Relaxed structures: P-6m2 WN(10-10) on Pnma LaAsTe(001)

4 cells of WN(10-10) on 1 of LaAsTe(001), with [1-21-3] along [010]; the film is strained by +3.3% and −2.7% in the plane and +0.1% along its normal. The learned potential PET-MAD placed the film on the substrate, for up to three pairs of terminations. DFT then relaxed up to 6 Å on each side of the interface, with the rest of the substrate held and the rest of the film rigid, and the same atoms of each slab alone.

The interface (10 As, 10 La, 20 N, 10 Te and 20 W atoms), relaxed in r2SCAN+rVV10:
70
Lattice="4.1834 0 0 0 7.8981 0 0 0 50.4" pbc="T T F"
Te 1.048 3.256 6.783
La 3.146 5.448 7.37
As 3.135 0.599 8.005
As 1.047 7.234 8.917
La 1.046 2.127 10.067
Te 3.138 4.531 10.313
La 1.046 6.134 12.13
Te 3.138 0.729 12.184
As 1.046 3.251 13.345
As 3.138 4.647 14.145
Te 1.046 7.169 15.306
La 3.138 1.764 15.36
La 3.138 5.713 17.31
Te 1.046 3.22 17.364
As 3.138 0.698 18.526
As 1.046 7.2 19.325
La 1.046 2.185 20.54
Te 3.138 4.678 20.486
Te 3.138 0.729 22.544
La 1.046 6.134 22.49
As 1.046 3.251 23.705
As 3.138 4.647 24.505
La 3.138 1.764 25.72
Te 1.046 7.169 25.666
La 3.131 5.702 27.605
Te 1.038 3.182 27.735
As 3.106 0.601 28.925
As 1.034 7.07 29.705
Te 3.082 4.44 30.608
La 1.012 1.918 31.032
W 3.065 4.726 33.228
N 0.991 0.815 33.324
N 3.092 2.645 33.268
N 0.958 4.756 33.262
N 3.035 6.745 33.325
W 3.091 0.769 34.01
W 0.985 6.677 34.116
W 0.989 2.793 34.167
N 2.078 1.774 35.748
N 4.111 7.696 35.737
N 4.156 3.735 35.792
N 1.906 5.775 35.782
W 4.119 1.792 36.545
W 2.009 3.759 36.539
W 4.096 5.735 36.545
W 1.989 7.709 36.546
N 0.962 0.795 38.167
N 3.054 2.77 38.167
N 0.962 4.745 38.167
N 3.054 6.719 38.167
W 3.056 0.798 38.995
W 0.964 2.773 38.995
W 3.056 4.747 38.995
W 0.964 6.722 38.995
N 2.009 1.782 40.619
N 4.101 3.756 40.619
N 2.009 5.731 40.619
N 4.101 7.705 40.619
W 4.112 1.78 41.47
W 2.02 3.754 41.47
W 4.112 5.729 41.47
W 2.02 7.703 41.47
N 0.971 0.791 43.113
N 3.062 2.765 43.113
N 0.971 4.74 43.113
N 3.062 6.714 43.113
W 3.062 0.791 43.83
W 0.971 2.766 43.83
W 3.062 4.741 43.83
W 0.971 6.715 43.83

The slab of Pnma LaAsTe(001) alone (10 As, 10 La and 10 Te atoms), relaxed in r2SCAN+rVV10:
30
Lattice="4.1834 0 0 0 7.8981 0 0 0 38.4" pbc="T T F"
Te 1.048 3.256 7.067
La 3.146 5.448 7.654
As 3.135 0.599 8.289
As 1.047 7.234 9.201
La 1.046 2.127 10.351
Te 3.138 4.531 10.597
La 1.046 6.134 12.414
Te 3.138 0.729 12.467
As 1.046 3.251 13.629
As 3.138 4.647 14.428
La 3.138 1.764 15.644
Te 1.046 7.169 15.59
Te 1.046 3.22 17.648
La 3.138 5.713 17.594
As 3.138 0.698 18.809
As 1.046 7.2 19.608
La 1.046 2.185 20.824
Te 3.138 4.678 20.77
Te 3.138 0.729 22.828
La 1.046 6.134 22.774
As 1.046 3.251 23.989
As 3.138 4.647 24.788
La 3.138 1.764 26.004
Te 1.046 7.169 25.95
Te 1.046 3.354 27.857
La 3.137 5.778 28.043
As 3.137 0.711 29.17
As 1.045 7.283 30.12
La 1.046 2.447 30.817
Te 3.138 4.7 31.281

The strained slab of P-6m2 WN(10-10) alone (20 N and 20 W atoms), relaxed in r2SCAN+rVV10:
40
Lattice="4.1834 0 0 0 7.8981 0 0 0 24" pbc="T T F"
N 0.908 0.806 6.773
N 3 2.78 6.773
N 0.908 4.755 6.773
N 3 6.73 6.773
W 2.999 0.805 7.479
W 0.908 2.78 7.479
W 2.999 4.755 7.479
W 0.908 6.729 7.479
N 1.953 1.793 9.135
N 4.045 3.768 9.135
N 1.953 5.742 9.135
N 4.045 7.717 9.135
W 4.045 1.793 9.9
W 1.953 3.768 9.9
W 4.045 5.742 9.9
W 1.953 7.717 9.9
N 0.905 0.804 11.551
N 2.997 2.779 11.551
N 0.905 4.753 11.551
N 2.997 6.728 11.551
W 2.999 0.807 12.379
W 0.907 2.781 12.379
W 2.999 4.756 12.379
W 0.907 6.73 12.379
N 1.952 1.79 14.003
N 4.044 3.764 14.003
N 1.952 5.739 14.003
N 4.044 7.714 14.003
W 4.055 1.788 14.854
W 1.963 3.763 14.854
W 4.055 5.737 14.854
W 1.963 7.712 14.854
N 0.914 0.799 16.497
N 3.005 2.774 16.497
N 0.914 4.748 16.497
N 3.005 6.723 16.497
W 3.005 0.8 17.213
W 0.913 2.775 17.213
W 3.005 4.749 17.213
W 0.913 6.724 17.213
